Relaxed point defects in LuAlO3 (Pnma)

Each is one defect in a periodic cell, named by the atoms that it adds and removes. Nearby atoms may have rearranged, and its site needn't be the most stable one. Unless it was free, the lattice is the bulk crystal's, which may come from another functional.

One interstitial H atom (Al4HLu4O12, net moment 1 μB), relaxed in r2SCAN with the lattice free:
21
Lattice="-0.0326 0 5.1095 5.393 0 -0.0339 0 7.3153 0" pbc="T T T"
Al 5.288 3.66 -0.002
Al 5.288 7.255 -0.002
Lu 2.97 1.8 0.165
O 0.072 5.458 0.523
O 1.51 0.318 1.051
O 1.51 3.282 1.051
O 4.241 0.317 1.544
O 4.241 3.283 1.544
O 2.759 5.458 2.069
Lu 0.28 1.8 2.48
Al 2.606 3.634 2.576
Lu 4.94 5.458 2.626
Al 2.606 7.282 2.576
O 2.527 1.8 2.964
O 0.964 3.994 3.6
O 0.964 6.922 3.6
O 3.658 4.017 4.105
O 3.658 6.899 4.105
H 1.161 1.8 4.489
O 5.016 1.8 4.594
Lu 2.221 5.458 5.042
